Relaxed structures from a DFT study of RuCpEt(CO)2 adsorbed on bare W(110)

They can include metastable forms and reference structures, such as a clean host or a free molecule. Learned potentials proposed many of the starting structures, and made any amorphous part.

A slab (C9H10O2RuW64), relaxed in r2SCAN+rVV10 with the first 32 atoms held:
86
Lattice="10.9511 0 0 -3.6504 10.3248 0 0 0 28" pbc="T T F"
W 0.913 1.291 5
W 3.65 1.291 5
W 6.388 1.291 5
W 9.126 1.291 5
W 0 3.872 5
W 2.738 3.872 5
W 5.476 3.872 5
W 8.213 3.872 5
W -0.913 6.453 5
W 1.825 6.453 5
W 4.563 6.453 5
W 7.301 6.453 5
W -1.825 9.034 5
W 0.913 9.034 5
W 3.65 9.034 5
W 6.388 9.034 5
W 0 0 7.235
W 2.738 0 7.235
W 5.476 0 7.235
W 8.213 0 7.235
W -0.913 2.581 7.235
W 1.825 2.581 7.235
W 4.563 2.581 7.235
W 7.301 2.581 7.235
W -1.825 5.162 7.235
W 0.913 5.162 7.235
W 3.65 5.162 7.235
W 6.388 5.162 7.235
W -2.738 7.744 7.235
W 0 7.744 7.235
W 2.738 7.744 7.235
W 5.476 7.744 7.235
W 0.033 3.898 9.434
W 3.645 9.017 9.449
W 0.915 1.286 9.515
W 3.64 1.3 9.483
W 6.401 1.284 9.488
W 9.137 1.276 9.482
W 2.749 3.882 9.462
W 5.49 3.857 9.491
W 8.212 3.869 9.476
W 4.57 6.444 9.483
W 7.296 6.444 9.478
W -0.915 6.464 9.464
W 1.829 6.457 9.475
W -1.851 9.044 9.494
W 0.903 9.036 9.471
W 6.376 9.035 9.481
W 4.589 2.566 11.629
W -0.901 2.691 11.591
W 3.639 5.141 11.632
W 0.906 5.175 11.613
W 9.116 5.174 11.631
W 0.01 7.711 11.641
W 2.739 7.74 11.619
W 5.465 7.738 11.62
W 8.209 7.729 11.611
W 1.813 10.307 11.603
W 7.274 2.566 11.75
W 6.407 5.122 11.651
W -0.836 10.256 11.709
W 4.571 10.274 11.671
W 1.832 2.563 11.75
W 7.24 10.324 11.91
C 9.294 1.406 12.994
C 2.007 1.234 13.311
O 8.002 1.249 13.403
H 7.537 9.205 13.439
O 2.757 0.332 13.817
Ru 0.083 1.737 14.056
C 7.356 9.945 14.345
H 1.084 4.543 14.593
H 9.377 4.101 14.709
H 5.208 9.674 14.681
H -2.652 9.733 14.852
H 6.194 8.257 15.034
C 0.594 3.716 15.086
C 6.169 9.352 15.082
C -0.807 3.486 15.157
C 1.248 2.668 15.801
C 9.928 2.289 15.91
H 2.315 2.541 15.902
H 8.969 1.85 16.136
H 6.201 9.63 16.139
C 0.254 1.802 16.315
H 0.439 0.905 16.885

A slab (C9H10O2RuW64), relaxed in r2SCAN+rVV10 with the first 32 atoms held:
86
Lattice="10.9511 0 0 -3.6504 10.3248 0 0 0 28" pbc="T T F"
W 0.913 1.291 5
W 3.65 1.291 5
W 6.388 1.291 5
W 9.126 1.291 5
W 0 3.872 5
W 2.738 3.872 5
W 5.476 3.872 5
W 8.213 3.872 5
W -0.913 6.453 5
W 1.825 6.453 5
W 4.563 6.453 5
W 7.301 6.453 5
W -1.825 9.034 5
W 0.913 9.034 5
W 3.65 9.034 5
W 6.388 9.034 5
W 0 0 7.235
W 2.738 0 7.235
W 5.476 0 7.235
W 8.213 0 7.235
W -0.913 2.581 7.235
W 1.825 2.581 7.235
W 4.563 2.581 7.235
W 7.301 2.581 7.235
W -1.825 5.162 7.235
W 0.913 5.162 7.235
W 3.65 5.162 7.235
W 6.388 5.162 7.235
W -2.738 7.744 7.235
W 0 7.744 7.235
W 2.738 7.744 7.235
W 5.476 7.744 7.235
W 3.636 1.28 9.449
W 7.315 6.493 9.434
W 0.901 1.294 9.483
W 6.377 1.301 9.488
W 9.108 1.299 9.491
W -0.007 3.865 9.478
W 2.742 3.86 9.481
W 5.457 3.878 9.481
W 8.211 3.869 9.476
W 1.843 6.432 9.494
W -0.901 6.454 9.464
W 4.558 6.454 9.514
W -1.823 9.039 9.475
W 0.917 9.026 9.471
W 3.662 9.027 9.483
W 6.394 9.048 9.461
W 2.734 0 11.619
W 8.19 0.02 11.629
W 1.824 2.57 11.62
W -1.811 5.157 11.632
W 0.899 5.154 11.611
W 6.488 5.21 11.59
W -2.724 7.742 11.613
W -0.034 7.742 11.641
W 1.812 10.307 11.603
W 7.284 10.307 11.632
W 4.512 2.572 11.671
W 7.295 2.551 11.75
W 9.994 2.585 11.651
W 5.457 7.744 11.75
W 2.648 7.793 11.709
W 3.669 5.105 11.91
C 5.527 4.07 12.994
C 4.146 7.47 13.311
O 5.81 2.8 13.403
H 2.514 5.011 13.434
O 3.046 7.876 13.817
Ru 5.259 5.819 14.057
C 3.27 5.092 14.343
H 7.62 7.647 14.585
H 3.731 2.979 14.692
H 8.014 4.982 14.731
H 2.754 5.913 14.844
H 2.064 3.437 15.037
C 3.105 3.78 15.086
C 6.98 6.933 15.082
C 7.192 5.53 15.17
C 5.778 7.241 15.786
C 6.115 4.964 15.922
H 5.328 8.218 15.871
H 3.353 3.911 16.143
H 5.992 3.919 16.162
C 5.254 6.035 16.309
H 4.34 5.942 16.875

A slab (C9H10O2RuW64), relaxed in r2SCAN+rVV10 with the first 32 atoms held:
86
Lattice="10.9511 0 0 -3.6504 10.3248 0 0 0 28" pbc="T T F"
W 0.913 1.291 5
W 3.65 1.291 5
W 6.388 1.291 5
W 9.126 1.291 5
W 0 3.872 5
W 2.738 3.872 5
W 5.476 3.872 5
W 8.213 3.872 5
W -0.913 6.453 5
W 1.825 6.453 5
W 4.563 6.453 5
W 7.301 6.453 5
W -1.825 9.034 5
W 0.913 9.034 5
W 3.65 9.034 5
W 6.388 9.034 5
W 0 0 7.235
W 2.738 0 7.235
W 5.476 0 7.235
W 8.213 0 7.235
W -0.913 2.581 7.235
W 1.825 2.581 7.235
W 4.563 2.581 7.235
W 7.301 2.581 7.235
W -1.825 5.162 7.235
W 0.913 5.162 7.235
W 3.65 5.162 7.235
W 6.388 5.162 7.235
W -2.738 7.744 7.235
W 0 7.744 7.235
W 2.738 7.744 7.235
W 5.476 7.744 7.235
W 1.81 6.415 9.45
W 0.926 1.288 9.479
W 3.672 1.279 9.476
W 6.4 1.282 9.497
W 9.141 1.308 9.458
W -0.016 3.865 9.469
W 2.721 3.861 9.478
W 5.468 3.878 9.481
W 8.2 3.887 9.478
W -0.912 6.439 9.479
W 4.564 6.465 9.484
W 7.285 6.465 9.481
W -1.821 9.034 9.473
W 0.924 9.029 9.486
W 3.657 9.043 9.485
W 6.392 9.054 9.471
W 0.001 0.01 11.63
W 1.842 2.551 11.61
W 4.593 2.556 11.639
W 7.3 2.634 11.62
W 10.033 2.587 11.61
W 9.118 5.181 11.64
W 2.652 7.672 11.63
W -0.037 7.762 11.622
W 8.186 7.76 11.626
W -0.867 10.314 11.643
W 8.268 0.028 11.682
W 3.686 5.122 11.682
W 6.398 5.181 11.682
W 5.486 7.798 11.72
W 5.492 0.017 11.75
W 0.867 5.151 11.751
C 3.85 8.718 13.002
C 2.488 5.757 13.272
O 3.373 9.987 13.347
O 1.376 5.351 13.78
H 6.58 5.049 13.998
Ru 3.964 6.927 14.009
H 1.544 8.167 14.211
H 6.926 7.678 14.514
C 5.9 5.692 14.567
C 6.131 7.058 14.901
C 2.191 7.794 15.008
H 4.375 4.229 15.286
C 4.793 5.224 15.333
H 1.699 6.925 15.441
H 3.02 9.706 15.641
C 5.146 7.447 15.842
C 2.422 8.883 16.031
C 4.33 6.297 16.125
H 5.064 8.418 16.301
H 1.45 9.304 16.317
H 3.514 6.254 16.828
H 2.887 8.516 16.948

A slab (C9H10O2RuW64), relaxed in r2SCAN+rVV10 with the first 32 atoms held:
86
Lattice="10.9511 0 0 -3.6504 10.3248 0 0 0 28" pbc="T T F"
W 0.913 1.291 5
W 3.65 1.291 5
W 6.388 1.291 5
W 9.126 1.291 5
W 0 3.872 5
W 2.738 3.872 5
W 5.476 3.872 5
W 8.213 3.872 5
W -0.913 6.453 5
W 1.825 6.453 5
W 4.563 6.453 5
W 7.301 6.453 5
W -1.825 9.034 5
W 0.913 9.034 5
W 3.65 9.034 5
W 6.388 9.034 5
W 0 0 7.235
W 2.738 0 7.235
W 5.476 0 7.235
W 8.213 0 7.235
W -0.913 2.581 7.235
W 1.825 2.581 7.235
W 4.563 2.581 7.235
W 7.301 2.581 7.235
W -1.825 5.162 7.235
W 0.913 5.162 7.235
W 3.65 5.162 7.235
W 6.388 5.162 7.235
W -2.738 7.744 7.235
W 0 7.744 7.235
W 2.738 7.744 7.235
W 5.476 7.744 7.235
W 0.903 1.275 9.474
W 3.629 1.262 9.453
W 6.387 1.292 9.496
W 9.102 1.302 9.486
W 0.016 3.859 9.482
W 2.742 3.867 9.501
W 5.496 3.904 9.453
W 8.21 3.885 9.493
W -0.89 6.436 9.48
W 1.843 6.443 9.482
W 4.573 6.467 9.474
W 7.315 6.476 9.454
W -1.841 9.014 9.454
W 0.901 9.033 9.492
W 6.371 9.047 9.478
W 3.632 9.052 9.486
W 4.579 2.564 11.56
W 10.025 2.592 11.627
W -1.78 5.17 11.623
W -2.734 7.741 11.607
W 0.009 7.697 11.622
W 2.724 7.757 11.632
W 5.47 7.76 11.622
W 7.285 10.323 11.622
W 8.147 0.047 11.657
W 1.794 2.507 11.726
W 7.319 2.613 11.739
W 0.965 5.136 11.694
W 3.709 5.215 11.727
W 6.414 5.226 11.673
W -0.962 10.283 11.67
W 1.803 10.289 11.743
C 3.368 1.553 13.055
C 5.078 4.076 13.054
O 3.897 0.314 13.369
O 6.426 3.982 13.361
H 0.774 5.418 13.796
Ru 3.449 3.331 13.989
C 1.525 4.777 14.312
H 5.644 1.816 14.36
H 0.43 2.845 14.561
H 3.103 6.272 14.824
C 1.247 3.486 14.858
C 2.657 5.305 15.007
C 5.029 2.32 15.102
H 5.619 3.139 15.512
H 3.888 0.608 15.821
C 2.205 3.209 15.855
C 3.084 4.345 15.951
C 4.614 1.34 16.178
H 5.499 0.778 16.498
H 2.229 2.325 16.468
H 3.897 4.463 16.649
H 4.214 1.828 17.069

A slab (C9H10O2RuW64), relaxed in rev-vdW-DF2 with the first 32 atoms held:
86
Lattice="10.9873 0 0 -3.6624 10.3589 0 0 0 28.0924" pbc="T T F"
W 0.916 1.295 5.016
W 3.662 1.295 5.016
W 6.409 1.295 5.016
W 9.156 1.295 5.016
W 0 3.885 5.016
W 2.747 3.885 5.016
W 5.494 3.885 5.016
W 8.24 3.885 5.016
W -0.916 6.474 5.016
W 1.831 6.474 5.016
W 4.578 6.474 5.016
W 7.325 6.474 5.016
W -1.831 9.064 5.016
W 0.916 9.064 5.016
W 3.662 9.064 5.016
W 6.409 9.064 5.016
W 0 0 7.259
W 2.747 0 7.259
W 5.494 0 7.259
W 8.24 0 7.259
W -0.916 2.59 7.259
W 1.831 2.59 7.259
W 4.578 2.59 7.259
W 7.325 2.59 7.259
W -1.831 5.179 7.259
W 0.916 5.179 7.259
W 3.662 5.179 7.259
W 6.409 5.179 7.259
W -2.747 7.77 7.259
W 0 7.77 7.259
W 2.747 7.77 7.259
W 5.494 7.77 7.259
W 0.904 1.298 9.511
W 3.647 1.283 9.476
W 6.397 1.306 9.517
W 9.136 1.304 9.519
W -0.006 3.877 9.505
W 2.752 3.874 9.511
W 5.474 3.891 9.51
W 8.238 3.882 9.506
W -0.905 6.475 9.493
W 1.85 6.453 9.519
W 4.573 6.474 9.545
W 7.341 6.515 9.458
W -1.827 9.069 9.502
W 0.921 9.054 9.499
W 3.676 9.057 9.511
W 6.415 9.076 9.487
W 0.902 5.166 11.641
W 6.516 5.23 11.622
W -2.733 7.77 11.645
W 1.814 10.343 11.636
W 8.221 0.02 11.664
W 1.829 2.578 11.656
W 4.522 2.578 11.704
W 10.029 2.595 11.687
W -1.815 5.176 11.665
W -0.035 7.766 11.675
W 2.657 7.817 11.732
W 7.308 10.343 11.664
W -0.918 10.357 11.653
W 7.322 2.555 11.78
W 5.477 7.772 11.78
W 3.687 5.125 11.944
C 5.524 4.093 13.025
C 4.153 7.474 13.343
O 5.829 2.815 13.435
H 2.534 5.022 13.495
O 3.052 7.906 13.852
Ru 5.283 5.846 14.097
C 3.289 5.11 14.407
H 7.724 7.621 14.58
H 3.742 2.985 14.755
H 8.033 4.936 14.779
H 2.772 5.942 14.909
H 2.074 3.463 15.128
C 7.054 6.933 15.093
C 3.126 3.799 15.16
C 7.222 5.521 15.209
C 5.861 7.295 15.793
H 5.44 8.295 15.859
C 6.127 5.003 15.978
H 3.392 3.93 16.221
H 5.975 3.961 16.248
C 5.296 6.113 16.343
H 4.377 6.062 16.922

A slab (C9H10O2RuW64), relaxed in vdW-DF2 with the first 32 atoms held:
86
Lattice="11.2424 0 0 -3.7475 10.5994 0 0 0 28.7448" pbc="T T F"
W 0.937 1.325 5.133
W 3.747 1.325 5.133
W 6.558 1.325 5.133
W 9.369 1.325 5.133
W 0 3.975 5.133
W 2.811 3.975 5.133
W 5.622 3.975 5.133
W 8.431 3.975 5.133
W -0.937 6.625 5.133
W 1.873 6.625 5.133
W 4.684 6.625 5.133
W 7.495 6.625 5.133
W -1.874 9.274 5.133
W 0.937 9.274 5.133
W 3.747 9.274 5.133
W 6.558 9.274 5.133
W 0 0 7.428
W 2.811 0 7.428
W 5.622 0 7.428
W 8.431 0 7.428
W -0.937 2.65 7.428
W 1.873 2.65 7.428
W 4.684 2.65 7.428
W 7.495 2.65 7.428
W -1.874 5.299 7.428
W 0.937 5.299 7.428
W 3.747 5.299 7.428
W 6.558 5.299 7.428
W -2.811 7.95 7.428
W 0 7.95 7.428
W 2.811 7.95 7.428
W 5.622 7.95 7.428
W 0.924 1.328 9.734
W 3.728 1.311 9.7
W 6.544 1.336 9.743
W 9.347 1.338 9.74
W 0 3.969 9.731
W 2.816 3.961 9.729
W 5.609 3.974 9.733
W 8.428 3.975 9.733
W -0.926 6.627 9.719
W 1.891 6.609 9.74
W 7.511 6.666 9.687
W -1.869 9.28 9.727
W 0.946 9.262 9.726
W 3.763 9.266 9.739
W 6.564 9.289 9.712
W 4.678 6.625 9.774
W 8.408 0.024 11.938
W 1.874 2.642 11.935
W -1.855 5.303 11.934
W 0.964 5.285 11.926
W 6.672 5.369 11.914
W -0.031 7.938 11.947
W -2.8 7.958 11.917
W -0.944 10.595 11.928
W 1.852 10.574 11.913
W 7.471 10.582 11.935
W 4.614 2.629 11.974
W 7.503 2.612 12.049
W 10.262 2.659 11.959
W 2.72 7.994 12.028
W 3.773 5.26 12.094
W 5.589 7.957 12.07
C 5.544 4.281 13.338
O 5.922 2.978 13.696
C 4.228 7.495 13.697
O 3.132 7.954 14.19
H 2.711 5.185 14.427
Ru 5.428 5.987 14.512
H 7.778 7.995 15.006
H 8.421 5.371 15.062
C 3.433 5.197 15.249
H 3.829 3.041 15.265
C 7.236 7.218 15.523
C 7.581 5.829 15.56
C 3.456 3.826 15.925
H 3.11 5.997 15.914
H 2.435 3.545 16.218
C 6.078 7.41 16.34
C 6.628 5.157 16.382
H 5.569 8.345 16.512
H 6.616 4.104 16.61
H 4.067 3.814 16.83
C 5.707 6.144 16.871
H 4.875 5.958 17.529
